Relaxed surfaces of GeMn3Co4 (Im-3m)

Miller indices refer to the conventional cell with roughly a = 5.7 Å. A slab's termination, or an adsorbate's site, needn't be the most stable one. Unless it was free, the lattice is the bulk crystal's, which may come from another functional.

A (110) slab (12 Co, 3 Ge and 9 Mn atoms, net moment 44.8 μB), relaxed in r2SCAN with the first 8 atoms held:
24
Lattice="4.927 0 0 -1.6423 4.6453 0 0 0 24.3373" pbc="T T F"
Ge 0 0 11.163
Co 2.464 0 11.163
Co -0.821 2.323 11.163
Mn 1.642 2.323 11.163
Co 0.821 1.161 13.174
Mn 3.285 1.161 13.174
Mn 0 3.484 13.174
Co 2.464 3.484 13.174
Mn 0 0 7.147
Co 2.464 0 7.12
Co -0.821 2.323 7.12
Ge 1.642 2.323 7.143
Mn 3.284 1.162 9.136
Mn 0 3.484 9.136
Co 0.824 1.165 9.15
Co 2.461 3.48 9.15
Mn 0 0 15.217
Co 2.464 0 15.181
Co -0.821 2.323 15.181
Ge 1.642 2.323 15.179
Mn 3.275 1.168 17.174
Mn 0.01 3.477 17.174
Co 0.816 1.154 17.262
Co 2.469 3.491 17.262

A (100) slab (16 Co, 4 Ge and 12 Mn atoms, net moment 61.8 μB), relaxed in r2SCAN with the first 16 atoms held:
32
Lattice="5.6893 0 0 0 5.6893 0 0 0 24.2362" pbc="T T F"
Mn 0 0 9.985
Mn 2.845 0 9.985
Mn 0 2.845 9.985
Ge 2.845 2.845 9.985
Co 1.422 1.422 11.407
Co 4.267 1.422 11.407
Co 1.422 4.267 11.407
Co 4.267 4.267 11.407
Ge 0 0 12.829
Mn 2.845 0 12.829
Mn 0 2.845 12.829
Mn 2.845 2.845 12.829
Co 1.422 1.422 14.252
Co 4.267 1.422 14.252
Co 1.422 4.267 14.252
Co 4.267 4.267 14.252
Mn 2.845 0 7.093
Mn 0 2.845 7.093
Mn 2.845 2.845 7.07
Ge 0 0 7.259
Co 1.429 1.429 8.521
Co 4.26 1.429 8.521
Co 1.429 4.26 8.521
Co 4.26 4.26 8.521
Mn 0 0 15.612
Mn 2.845 0 15.698
Mn 0 2.845 15.698
Ge 2.845 2.845 15.67
Co 1.278 1.278 17.198
Co 4.411 1.278 17.198
Co 1.278 4.411 17.198
Co 4.411 4.411 17.198

A (211) slab (20 Co, 5 Ge and 15 Mn atoms, net moment 76.3 μB), relaxed in r2SCAN with the first 12 atoms held:
40
Lattice="4.927 0 0 0 8.0458 0 0 0 25.8931" pbc="T T F"
Ge 1.642 0 11.785
Co 4.106 0 11.785
Mn 1.642 4.023 11.785
Co 4.106 4.023 11.785
Mn 0 2.011 12.947
Co 2.464 2.011 12.947
Mn 0 6.034 12.947
Co 2.464 6.034 12.947
Co 0.821 0 14.108
Mn 3.285 0 14.108
Co 0.821 4.023 14.108
Ge 3.285 4.023 14.108
Co 0.772 0 7.13
Ge 3.271 0 7.217
Mn 1.61 2.004 8.297
Co 4.067 2.047 8.303
Mn 1.61 6.042 8.297
Co 4.067 5.999 8.303
Mn 4.903 0 9.433
Co 2.523 4.023 9.424
Co 2.436 0 9.472
Ge 0.044 4.023 9.485
Co 0.817 2.013 10.619
Mn 3.284 2.011 10.615
Co 0.817 6.033 10.619
Mn 3.284 6.035 10.615
Mn 1.653 2.011 15.305
Co 4.102 2.034 15.304
Mn 1.653 6.035 15.305
Co 4.102 6.011 15.304
Ge 4.913 0 16.222
Co 2.413 4.023 16.462
Mn 4.926 4.023 16.49
Co 2.508 0 16.558
Co 0.837 1.862 17.662
Mn 3.283 2.151 17.71
Mn 3.283 5.895 17.71
Co 0.837 6.184 17.662
Co 4.626 0 18.543
Mn 2.106 0 19.059

A (310) slab (24 Co, 6 Ge and 18 Mn atoms, net moment 92.9 μB), relaxed in r2SCAN with the first 16 atoms held:
48
Lattice="5.6893 0 0 -2.8446 8.9955 0 0 0 24.175" pbc="T T F"
Co 1.422 1.799 10.738
Co 4.267 1.799 10.738
Mn 0 6.297 10.738
Mn 2.845 6.297 10.738
Mn 0 0 11.638
Ge 2.845 0 11.638
Co -1.422 4.498 11.638
Co 1.422 4.498 11.638
Mn 0 2.699 12.537
Mn 2.845 2.699 12.537
Co -1.422 7.196 12.537
Co 1.422 7.196 12.537
Co 1.422 0.9 13.437
Co 4.267 0.9 13.437
Mn 0 5.397 13.437
Ge 2.845 5.397 13.437
Co 1.496 0.282 7.148
Co 4.193 0.282 7.148
Mn 0 4.44 7.115
Mn 2.845 4.543 7.095
Co 1.461 2.576 7.948
Co 4.229 2.576 7.948
Mn 0 7.216 7.952
Ge 2.845 7.231 8.005
Co -1.425 5.41 8.884
Co 1.425 5.41 8.884
Mn 0 0.881 8.98
Mn 2.845 0.873 9.01
Mn 2.845 3.601 9.811
Co -1.428 8.074 9.824
Co 1.428 8.074 9.824
Ge 0 3.615 9.858
Co 1.413 3.607 14.361
Co 4.276 3.607 14.361
Mn 0 8.1 14.353
Mn 2.845 8.093 14.379
Ge 0 1.794 15.14
Mn 2.845 1.824 15.184
Co -1.425 6.263 15.282
Co 1.425 6.263 15.282
Co 1.462 0.092 16.201
Co 4.228 0.092 16.201
Mn 2.845 4.398 16.242
Mn 0 4.454 16.255
Ge 0 7.225 16.923
Co 1.413 2.339 17.059
Co 4.276 2.339 17.059
Mn 2.845 7.181 17.061
